Relaxed structures: I41/amd WB(112) on Fdd2 PdF4(010)

2 cells of WB(112) on 3 of PdF4(010), with [1-10] along [100]; the film is strained by +3.0% and −3.7% in the plane and +0.7% along its normal. The learned potential PET-MAD placed the film on the substrate, for up to three pairs of terminations. DFT then relaxed up to 6 Å on each side of the interface, with the rest of the substrate held and the rest of the film rigid, and the same atoms of each slab alone.

The interface (48 B, 120 F, 30 Pd and 48 W atoms), relaxed in r2SCAN+rVV10:
246
Lattice="7.7551 4.7607 0 -8.2613 4.7607 0 0 0 50.4" pbc="T T F"
F -0.488 2.57 6.711
F -3.41 7.331 6.711
F 1.929 7.331 6.711
F -3.054 2.543 7.341
F 2.285 2.543 7.341
F -0.638 7.304 7.341
Pd -1.476 2.267 8.241
Pd -4.399 7.028 8.241
Pd 0.94 7.028 8.241
F -6.622 4.003 8.817
F -1.284 4.003 8.817
F 4.055 4.003 8.817
F 0.221 1.687 9.14
F -2.701 6.448 9.14
F 2.638 6.448 9.14
F -3.898 4.046 9.768
F 1.441 4.046 9.768
F -1.481 8.807 9.768
F -2.488 1.696 9.853
F -5.41 6.456 9.853
F -0.072 6.456 9.853
Pd -4.157 2.438 10.644
Pd 1.181 2.438 10.644
Pd -1.741 7.198 10.644
F -0.401 3.014 11.403
F -3.323 7.775 11.403
F 2.016 7.775 11.403
F -7.232 5.39 11.51
F -1.893 5.39 11.51
F 3.446 5.39 11.51
F -3.105 3.018 12.171
F 2.234 3.018 12.171
F -4.518 5.363 12.195
F 0.821 5.363 12.195
F 6.159 5.363 12.195
F -0.688 7.779 12.171
Pd -0.043 0.071 13.027
Pd -2.966 4.831 13.027
Pd 2.373 4.831 13.027
F 0.198 1.707 13.861
F -6.626 4.124 13.873
F -1.287 4.124 13.873
F 4.052 4.124 13.873
F -2.725 6.468 13.861
F 2.614 6.468 13.861
F -3.957 4.124 14.54
F 1.382 4.124 14.54
F -1.54 8.885 14.54
F -2.472 1.707 14.553
F -5.394 6.468 14.553
F -0.055 6.468 14.553
Pd -5.635 4.831 15.387
Pd -0.296 4.831 15.387
Pd 5.042 4.831 15.387
F -0.425 3.014 16.233
F -7.204 5.357 16.22
F -1.865 5.357 16.22
F 3.474 5.357 16.22
F -3.348 7.775 16.233
F 1.991 7.775 16.233
F -3.073 2.976 16.913
F 2.266 2.976 16.913
F -4.556 5.395 16.9
F 0.783 5.395 16.9
F 6.122 5.395 16.9
F -0.657 7.737 16.913
Pd -1.505 2.451 17.746
Pd 3.834 2.451 17.746
Pd 0.912 7.212 17.746
F 0.174 1.744 18.592
F -6.602 4.087 18.579
F -1.263 4.087 18.579
F 4.076 4.087 18.579
F -2.748 6.504 18.592
F 2.59 6.504 18.592
F -2.495 1.744 19.259
F -3.933 4.087 19.272
F 1.406 4.087 19.272
F -5.418 6.504 19.259
F -0.079 6.504 19.259
F -1.516 8.848 19.272
Pd -4.174 2.451 20.105
Pd 1.165 2.451 20.105
Pd -1.758 7.212 20.105
F -0.404 2.976 20.939
F -3.326 7.737 20.939
F 2.013 7.737 20.939
F -7.226 5.395 20.952
F -1.887 5.395 20.952
F 3.452 5.395 20.952
F -3.095 3.014 21.618
F 2.244 3.014 21.618
F -4.534 5.357 21.631
F 0.805 5.357 21.631
F 6.143 5.357 21.631
F -0.679 7.775 21.618
Pd -0.043 0.071 22.465
Pd -2.966 4.831 22.465
Pd 2.373 4.831 22.465
F 0.198 1.707 23.298
F -6.626 4.124 23.311
F -1.287 4.124 23.311
F 4.052 4.124 23.311
F -2.725 6.468 23.298
F 2.614 6.468 23.298
F -2.472 1.707 23.991
F -3.957 4.124 23.978
F 1.382 4.124 23.978
F -5.394 6.468 23.991
F -0.055 6.468 23.991
F -1.54 8.885 23.978
Pd -5.635 4.831 24.824
Pd -0.296 4.831 24.824
Pd 5.042 4.831 24.824
F -0.387 3.039 25.735
F 4.831 3.049 25.699
F -7.2 5.315 25.675
F -1.83 5.383 25.692
F 3.483 5.351 25.66
F 2.017 7.783 25.652
F 0.827 5.369 26.283
F 6.147 5.377 26.338
F -3.056 3.009 26.424
F 2.129 2.978 26.435
F -4.597 5.431 26.369
F -0.699 7.757 26.417
Pd 0.917 7.143 27.11
Pd -1.463 2.415 27.237
Pd 3.732 2.5 27.234
F 2.589 6.472 27.881
F -6.595 3.941 28.131
F 3.926 4.12 28.106
F -2.828 6.768 28.114
F 0.12 1.802 28.215
F -1.363 4.013 28.183
F -0.149 6.308 28.506
F -2.571 1.673 28.622
F 2.789 1.813 28.777
Pd -1.397 7.72 29.129
Pd -4.148 2.62 29.259
F 6.093 4.531 29.829
Pd 1.413 2.049 30.433
F -0.864 2.881 30.528
F 2.997 5.268 30.474
F -3.819 5.624 30.503
F 0.006 8.066 30.538
F -5.476 3.646 30.568
F -3.126 3.157 30.855
F 0.473 5.124 30.853
F 4.509 3.404 31.089
B -5.495 3.655 31.991
B 1.764 3.028 32.202
W 3.349 4.78 32.227
W -0.535 2.427 32.305
W -3.767 5.442 32.327
B 5.574 5.582 32.367
B -1.554 6.109 32.356
W 0.026 7.782 32.458
W -3.395 2.668 32.849
B 7.143 4.983 32.775
W 0.526 5.05 32.773
B 2.099 6.788 32.812
B -1.795 4.453 32.926
W -6.592 5.605 32.928
W -2.699 8.031 32.879
B 3.258 2.571 33.038
B 0.773 6.772 34.336
B 0.023 1.441 34.391
B 3.899 3.807 34.364
B -3.144 4.408 34.36
W 1.633 3.19 34.559
W -5.408 3.742 34.574
W 5.52 5.554 34.611
W -1.517 6.145 34.603
W 2.71 5.765 34.935
W -1.17 3.386 34.951
W -4.34 6.337 35.008
W -0.45 8.742 34.974
B -3.424 2.737 35.179
B 0.451 5.115 35.168
B -6.619 5.7 35.178
B -2.733 8.074 35.168
B 2.259 2.166 36.516
B 6.141 4.521 36.534
B -0.898 5.111 36.531
B 2.972 7.496 36.515
W -0.008 1.514 36.69
W 3.881 3.892 36.684
W -3.176 4.47 36.693
W 0.692 6.853 36.676
W -5.971 4.69 37.143
W -2.807 1.719 37.164
W 1.073 4.101 37.162
W -2.108 7.064 37.173
B -1.202 3.457 37.329
B 2.675 5.838 37.329
B -4.372 6.428 37.328
B -0.495 8.808 37.328
B 0.61 0.494 38.68
B 4.488 2.875 38.68
B -2.559 3.466 38.681
B 1.318 5.847 38.681
W 2.211 2.236 38.851
W -4.831 2.83 38.854
W 6.089 4.617 38.851
W -0.954 5.211 38.854
W -0.579 2.449 39.305
W 3.299 4.829 39.305
W -3.763 5.411 39.305
W 0.115 7.792 39.305
B -2.856 1.809 39.463
B 1.021 4.189 39.463
B -6.037 4.774 39.463
B -2.159 7.154 39.463
B -0.342 4.206 40.853
B -5.435 5.995 40.853
B 3.535 6.586 40.853
B -1.557 8.376 40.853
W 0.558 0.592 41.031
W 4.436 2.972 41.031
W -2.618 3.559 41.03
W 1.26 5.939 41.03
W 1.657 3.19 41.395
W -5.432 3.754 41.396
W 5.534 5.571 41.395
W -1.554 6.134 41.396
B -0.615 2.55 41.567
B 3.262 4.931 41.567
B -3.834 5.492 41.568
B 0.044 7.872 41.568
W -0.409 4.253 43.113
W -5.442 6.08 43.114
W 3.468 6.633 43.113
W -1.564 8.46 43.114
W -0.042 1.568 43.43
W 3.836 3.948 43.43
W -3.213 4.536 43.431
W 0.664 6.917 43.431
B -2.102 2.549 43.54
B -7.035 4.436 43.541
B 1.776 4.929 43.54
B -3.158 6.816 43.541
B 1.643 3.228 43.745
B -5.459 3.785 43.747
B 5.521 5.608 43.745
B -1.581 6.166 43.747

The strained slab of I41/amd WB(112) alone (48 B and 48 W atoms), relaxed in r2SCAN+rVV10:
96
Lattice="7.7551 4.7607 0 -8.2613 4.7607 0 0 0 25.6" pbc="T T F"
B 1.691 3.154 7.032
B -5.384 3.727 7.026
B 5.569 5.534 7.032
B -1.506 6.107 7.026
B 3.289 2.512 7.247
B 7.167 4.892 7.247
B -1.671 4.384 7.274
B 2.206 6.765 7.274
W -0.549 2.397 7.362
W 3.329 4.777 7.362
W -3.718 5.372 7.362
W 0.159 7.753 7.362
W -3.343 2.681 7.661
W 0.535 5.061 7.661
W -6.548 5.629 7.651
W -2.671 8.009 7.651
B 0.09 1.437 9.209
B 3.967 3.818 9.209
B -3.127 4.384 9.212
B 0.751 6.764 9.212
W 1.697 3.181 9.394
W -5.408 3.729 9.393
W 5.575 5.561 9.394
W -1.53 6.109 9.393
W -1.111 3.379 9.739
W 2.767 5.759 9.739
W -4.304 6.336 9.744
W -0.427 8.716 9.744
B -3.379 2.726 9.931
B 0.498 5.107 9.93
B -6.583 5.68 9.923
B -2.706 8.06 9.923
B 2.29 2.153 11.318
B -4.749 2.746 11.318
B 6.168 4.533 11.318
B -0.871 5.126 11.318
W 0.013 1.51 11.478
W 3.891 3.89 11.478
W -3.154 4.478 11.479
W 0.724 6.858 11.479
W -5.954 4.696 11.95
W -2.076 7.077 11.95
W -2.791 1.716 11.95
W 1.087 4.096 11.95
B -1.184 3.464 12.123
B 2.693 5.845 12.123
B -4.354 6.435 12.123
B -0.477 8.816 12.123
B 0.628 0.502 13.474
B 4.506 2.882 13.474
B -2.541 3.473 13.475
B 1.336 5.854 13.475
W 2.229 2.244 13.646
W -4.813 2.837 13.648
W 6.107 4.624 13.646
W -0.935 5.218 13.648
W -0.561 2.456 14.099
W 3.317 4.836 14.099
W -3.744 5.418 14.099
W 0.133 7.799 14.099
B -2.838 1.816 14.257
B 1.039 4.197 14.257
B -6.019 4.781 14.257
B -2.141 7.161 14.257
B -0.324 4.213 15.648
B -5.417 6.003 15.647
B 3.553 6.593 15.648
B -1.539 8.383 15.647
W 0.576 0.599 15.825
W 4.454 2.979 15.825
W -2.6 3.566 15.824
W 1.278 5.947 15.824
W 1.675 3.198 16.189
W -5.414 3.761 16.19
W 5.552 5.578 16.189
W -1.536 6.141 16.19
B -0.597 2.557 16.361
B 3.28 4.938 16.361
B -3.816 5.499 16.362
B 0.062 7.879 16.362
W -0.391 4.26 17.907
W -5.424 6.087 17.908
W 3.486 6.64 17.907
W -1.546 8.467 17.908
W -0.024 1.575 18.224
W 3.854 3.955 18.224
W -3.195 4.543 18.225
W 0.682 6.924 18.225
B -2.084 2.556 18.334
B -7.017 4.443 18.335
B 1.794 4.936 18.334
B -3.14 6.824 18.335
B 1.661 3.235 18.54
B -5.441 3.792 18.541
B 5.539 5.615 18.54
B -1.563 6.173 18.541
